Relaxed structures: Cmcm CaSO4(100) on Cmcm BaZnOS(110)

1 cell of CaSO4(100) on 1 of BaZnOS(110), with [010] along [001]; the film is strained by −1.4% and −3.7% in the plane and +1.0% along its normal. The learned potential PET-MAD placed the film on the substrate, for up to three pairs of terminations. DFT then relaxed up to 6 Å on each side of the interface, with the rest of the substrate held and the rest of the film rigid, and the same atoms of each slab alone.

The interface (10 Ba, 12 Ca, 58 O, 22 S and 10 Zn atoms), relaxed in r2SCAN+rVV10:
112
Lattice="6.0943 0 0 0 6.7132 0 0 0 53.76" pbc="T T F"
S 1.523 3.465 7.408
Ba 4.57 2.953 7.989
Ba 1.523 0.067 8.652
S 4.569 6.024 8.742
Zn 1.523 3.237 9.671
O 3.061 2.078 10.153
O 6.072 2.082 10.154
Zn 4.569 0.824 10.476
S 1.524 5.017 11.227
Ba 4.571 3.988 11.601
Ba 1.522 1.367 12.38
S 4.569 0.287 12.729
Zn 1.524 4.467 13.494
O 0 3.259 13.864
O 3.047 3.259 13.864
Zn 4.571 2.05 14.234
S 1.524 6.209 15.016
Ba 4.571 5.146 15.342
Ba 1.524 2.523 16.145
S 4.571 1.46 16.471
Zn 1.524 5.619 17.253
O 0 4.41 17.624
O 3.047 4.41 17.624
Zn 4.571 3.202 17.994
S 1.524 0.647 18.776
Ba 4.571 6.297 19.102
Ba 1.524 3.675 19.905
S 4.571 2.611 20.231
Zn 1.5 6.703 21.044
O 6.076 5.488 21.311
O 3.025 5.518 21.46
Zn 4.563 4.353 21.837
S 1.546 1.81 22.49
Ba 4.56 0.85 22.728
Ba 1.512 4.595 23.713
S 4.508 3.617 24.162
O 0.02 6.483 24.37
Zn 1.534 0.863 24.583
Zn 4.631 5.643 25.124
O 3.105 0.035 25.25
O 0.911 3.775 26.454
O 0.909 0.793 26.719
O 5.229 5.906 27.284
O 2.814 2.566 27.394
Ca 3.031 0.328 27.539
S 1.846 3.663 27.582
S 6.056 0.365 27.737
O 2.713 4.848 27.726
Ca 4.896 3.666 27.77
O 5.081 1.434 28
O 1.039 3.456 28.811
O 0.707 6.71 28.945
O 3.924 3.392 29.976
O 3.922 6.644 29.974
O 2.18 1.159 31.142
O 5.691 2.184 31.123
Ca 1.738 3.346 31.156
S 4.799 3.356 31.165
O 5.707 4.517 31.166
O 2.138 5.534 31.201
Ca 0.017 6.709 31.223
S 3.059 6.685 31.162
O 3.95 3.339 32.367
O 3.914 6.696 32.37
O 0.905 3.335 33.488
O 0.865 6.697 33.485
O 5.215 1.155 34.674
O 2.646 2.16 34.676
S 1.761 3.337 34.683
Ca 4.787 3.336 34.68
O 2.646 4.515 34.683
O 5.214 5.514 34.682
S 0.008 6.695 34.679
Ca 3.074 6.694 34.679
O 0.903 3.339 35.873
O 0.867 6.696 35.876
O 3.952 3.335 36.994
O 3.912 6.697 36.991
O 2.168 1.155 38.181
O 5.693 2.16 38.183
Ca 1.74 3.336 38.186
S 4.808 3.337 38.189
O 5.693 4.515 38.189
O 2.167 5.514 38.188
Ca 0.027 6.694 38.185
S 3.055 6.695 38.186
O 3.95 3.339 39.379
O 3.914 6.696 39.382
O 0.905 3.335 40.5
O 0.865 6.697 40.497
O 5.218 1.151 41.714
O 2.647 2.171 41.717
S 1.75 3.338 41.701
Ca 4.775 3.34 41.725
O 2.644 4.508 41.717
O 5.22 5.527 41.717
S 0.02 6.697 41.697
Ca 3.087 6.696 41.719
O 0.876 3.336 42.89
O 0.894 6.698 42.886
O 4.059 3.341 44.021
O 3.809 6.698 44.014
Ca 1.793 3.343 45.102
Ca 6.069 6.701 45.099
S 4.801 3.344 45.315
S 3.065 6.699 45.306
O 2.135 1.143 45.358
O 5.731 2.186 45.371
O 5.731 4.502 45.368
O 2.136 5.542 45.362
O 3.832 3.344 46.393
O 4.034 6.702 46.385

The strained slab of Cmcm CaSO4(100) alone (12 Ca, 48 O and 12 S atoms), relaxed in r2SCAN+rVV10:
72
Lattice="6.0943 0 0 0 6.7132 0 0 0 33.6" pbc="T T F"
O 0.794 3.317 6.846
O 0.977 6.672 6.847
O 5.178 1.117 7.88
O 2.688 2.158 7.876
S 1.759 3.315 7.93
O 2.688 4.473 7.88
O 5.178 5.514 7.879
S 0.013 6.672 7.931
Ca 4.844 3.316 8.121
Ca 3.022 6.672 8.123
O 1.012 3.313 9.22
O 0.761 6.672 9.221
O 3.932 3.311 10.342
O 3.933 6.669 10.345
O 2.165 1.123 11.525
O 5.7 2.142 11.522
Ca 1.736 3.311 11.513
S 4.803 3.31 11.535
O 5.699 4.479 11.523
O 2.165 5.499 11.523
Ca 0.034 6.668 11.511
S 3.061 6.667 11.537
O 3.95 3.31 12.732
O 3.914 6.667 12.735
O 0.904 3.306 13.854
O 0.865 6.668 13.85
O 5.215 1.127 15.04
O 2.646 2.131 15.042
S 1.761 3.308 15.049
Ca 4.787 3.307 15.046
O 2.645 4.486 15.049
O 5.214 5.485 15.048
S 0.008 6.666 15.045
Ca 3.074 6.665 15.044
O 0.903 3.31 16.238
O 0.866 6.667 16.241
O 3.952 3.306 17.36
O 3.912 6.668 17.356
O 2.168 1.127 18.546
O 5.693 2.131 18.548
Ca 1.74 3.307 18.552
S 4.808 3.308 18.555
O 5.693 4.486 18.555
O 2.167 5.485 18.554
Ca 0.027 6.665 18.551
S 3.055 6.666 18.551
O 3.95 3.31 19.744
O 3.914 6.667 19.747
O 0.904 3.306 20.866
O 0.865 6.668 20.862
O 5.217 1.123 22.079
O 2.647 2.142 22.083
S 1.749 3.309 22.066
Ca 4.775 3.311 22.091
O 2.644 4.479 22.083
O 5.22 5.498 22.082
S 0.02 6.668 22.063
Ca 3.087 6.667 22.084
O 0.876 3.308 23.255
O 0.894 6.669 23.251
O 4.059 3.312 24.387
O 3.809 6.669 24.38
Ca 1.793 3.314 25.468
Ca 6.069 6.672 25.465
O 2.135 1.115 25.724
O 5.731 2.157 25.736
S 4.801 3.315 25.68
O 5.731 4.473 25.733
O 2.136 5.513 25.727
S 3.065 6.671 25.671
O 3.832 3.315 26.759
O 4.034 6.673 26.751

The interface (10 Ba, 12 Ca, 58 O, 22 S and 10 Zn atoms), relaxed in r2SCAN+rVV10:
112
Lattice="6.0943 0 0 0 6.7132 0 0 0 53.76" pbc="T T F"
Zn 1.523 2.069 7.198
O 3.07 1.114 7.561
O 6.076 1.108 7.563
Zn 4.57 0.054 7.798
S 1.522 4.039 8.289
Ba 4.571 2.984 8.715
Ba 1.523 0.135 9.569
S 4.567 5.845 9.888
Zn 1.524 3.32 10.548
O 3.054 2.145 10.984
O 6.088 2.144 10.985
Zn 4.57 0.936 11.345
S 1.524 5.057 12.142
Ba 4.571 3.994 12.468
Ba 1.524 1.372 13.271
S 4.571 0.308 13.597
Zn 1.524 4.467 14.379
O 0 3.259 14.749
O 3.047 3.259 14.749
Zn 4.571 2.05 15.12
S 1.524 6.209 15.902
Ba 4.571 5.146 16.228
Ba 1.524 2.523 17.031
S 4.571 1.46 17.356
Zn 1.524 5.619 18.139
O 0 4.41 18.509
O 3.047 4.41 18.509
Zn 4.571 3.202 18.879
S 1.532 0.668 19.635
Ba 4.579 6.305 19.981
Ba 1.525 3.678 20.793
S 4.569 2.659 21.153
Zn 1.533 0.136 21.887
O 0.027 5.593 22.211
O 3.078 5.628 22.246
Zn 4.6 4.445 22.683
S 1.51 1.712 23.535
Ba 4.548 0.912 23.711
Ba 1.579 4.769 24.405
S 4.641 4.218 24.995
O 1.902 3.306 26.717
O 1.777 6.381 26.688
O 3.684 0.983 27.437
O 0.073 2.066 27.714
Ca 4.064 3.25 27.69
S 2.744 6.591 27.773
S 1.004 3.211 27.869
O 0.119 4.391 27.976
O 3.624 5.431 28.011
Ca 5.803 6.579 28.006
O 1.977 0.146 29.01
O 1.827 3.096 29.086
O 4.9 0.069 30.164
O 4.897 3.264 30.151
S 5.784 0.015 31.347
S 4.042 3.325 31.346
O 3.158 4.508 31.308
O 0.563 5.542 31.276
Ca 2.72 6.7 31.339
O 0.609 1.161 31.369
O 3.129 2.171 31.415
Ca 1.014 3.349 31.358
O 4.937 0 32.546
O 4.9 3.356 32.549
O 1.852 3.358 33.664
O 1.891 6.709 33.667
O 3.632 1.175 34.862
O 0.106 2.175 34.861
S 0.994 3.356 34.859
Ca 4.061 3.355 34.858
O 0.108 4.529 34.854
O 3.632 5.534 34.856
S 2.748 6.71 34.862
Ca 5.774 6.709 34.86
O 1.89 0 36.052
O 1.853 3.356 36.055
O 4.899 3.358 37.17
O 4.939 6.709 37.173
O 0.585 1.175 38.368
O 3.154 2.175 38.367
Ca 1.014 3.355 38.364
S 4.042 3.356 38.365
O 3.155 4.529 38.36
O 0.585 5.534 38.362
Ca 2.727 6.709 38.366
S 5.795 6.71 38.368
O 4.937 0 39.558
O 4.9 3.356 39.561
O 1.852 3.358 40.676
O 1.891 6.709 40.679
Ca 5.761 0 41.905
O 3.63 1.169 41.897
O 0.112 2.188 41.896
S 1.006 3.357 41.877
Ca 4.074 3.357 41.898
O 0.11 4.525 41.893
O 3.633 5.544 41.896
S 2.736 6.712 41.88
O 1.881 3.359 43.065
O 1.863 6.71 43.069
O 5.046 0.002 44.201
O 4.796 3.358 44.193
Ca 2.78 0.003 45.282
Ca 0.961 3.361 45.279
S 5.787 0.004 45.494
O 0.623 1.162 45.547
O 3.123 2.202 45.541
S 4.052 3.36 45.485
O 3.122 4.517 45.537
O 0.624 5.56 45.55
O 4.818 0.004 46.572
O 5.02 3.362 46.565

The interface (10 Ba, 12 Ca, 58 O, 22 S and 10 Zn atoms), relaxed in r2SCAN+rVV10:
112
Lattice="6.0943 0 0 0 6.7132 0 0 0 53.76" pbc="T T F"
Ba 1.526 0.262 7.184
S 4.569 5.927 7.202
Zn 1.525 3.242 8.519
O 0.084 2.05 8.598
O 2.96 2.047 8.592
Zn 4.571 0.891 8.71
S 1.524 5.123 9.664
Ba 4.571 4.001 9.792
Ba 1.522 1.305 10.937
S 4.568 0.315 11.077
Zn 1.524 4.447 11.914
O 0 3.259 12.252
O 3.047 3.259 12.252
Zn 4.571 2.05 12.622
S 1.524 6.209 13.405
Ba 4.571 5.146 13.73
Ba 1.524 2.523 14.533
S 4.571 1.46 14.859
Zn 1.524 5.619 15.642
O 0 4.41 16.012
O 3.047 4.41 16.012
Zn 4.571 3.202 16.382
S 1.524 0.647 17.164
Ba 4.571 6.297 17.49
Ba 1.524 3.675 18.293
S 4.571 2.611 18.619
Zn 1.524 0.057 19.401
O 3.051 5.559 19.749
O 6.086 5.559 19.752
Zn 4.567 4.37 20.113
S 1.521 1.781 20.964
Ba 4.565 0.775 21.095
Ba 1.508 4.804 22.192
S 4.556 3.689 22.349
Zn 1.5 1.156 23.322
O 3.087 -0.001 23.413
O 6.001 0.016 23.362
Zn 4.553 5.543 23.557
Ba 4.546 1.797 24.781
S 1.498 2.879 24.856
O 4.848 3.501 26.82
O 4.66 6.604 26.782
Ca 0.952 3.311 27.64
O 0.407 1.133 27.803
O 3.106 2.158 27.833
O 0.497 5.523 27.839
S 5.636 6.648 27.884
S 3.946 3.376 27.973
O 2.982 4.496 27.996
Ca 2.595 6.697 28.098
O 4.874 6.637 29.15
O 4.742 3.329 29.199
O 1.73 3.261 30.24
O 1.715 6.672 30.259
O 3.5 1.105 31.441
S 0.865 3.284 31.43
O 6.069 4.462 31.431
O 3.486 5.482 31.421
S 2.598 6.655 31.446
O 6.05 2.121 31.455
Ca 3.926 3.295 31.47
Ca 5.631 6.645 31.457
O 1.71 3.292 32.644
O 1.747 6.648 32.642
O 4.756 3.293 33.76
O 4.795 6.645 33.763
O 3.012 4.465 34.949
O 0.442 1.111 34.958
O 3.011 2.11 34.957
Ca 0.871 3.291 34.954
S 3.899 3.291 34.955
O 0.442 5.47 34.952
Ca 2.584 6.645 34.955
S 5.652 6.646 34.958
O 4.794 6.648 36.148
O 4.757 3.292 36.15
O 1.709 3.293 37.266
O 1.748 6.645 37.269
O 3.489 1.111 38.464
O 6.058 2.11 38.463
S 0.852 3.291 38.461
Ca 3.918 3.291 38.46
O 6.059 4.465 38.456
O 3.489 5.47 38.458
S 2.605 6.646 38.464
Ca 5.631 6.645 38.461
O 1.71 3.292 39.657
O 1.747 6.648 39.654
O 4.756 3.293 40.772
O 4.795 6.645 40.775
O 0.44 1.104 41.992
O 3.017 2.123 41.992
Ca 0.884 3.292 41.994
S 3.911 3.293 41.972
O 3.014 4.461 41.989
O 0.443 5.48 41.992
Ca 2.571 6.649 42.001
S 5.64 6.648 41.976
O 4.785 3.294 43.161
O 4.767 6.646 43.164
O 1.606 3.294 44.289
O 1.856 6.65 44.296
Ca 3.866 3.297 45.374
Ca 5.684 6.652 45.377
O 3.527 1.098 45.643
O 6.027 2.138 45.637
S 0.862 3.296 45.581
O 6.026 4.453 45.633
O 3.528 5.496 45.646
S 2.597 6.653 45.59
O 1.83 3.298 46.66
O 1.628 6.653 46.668
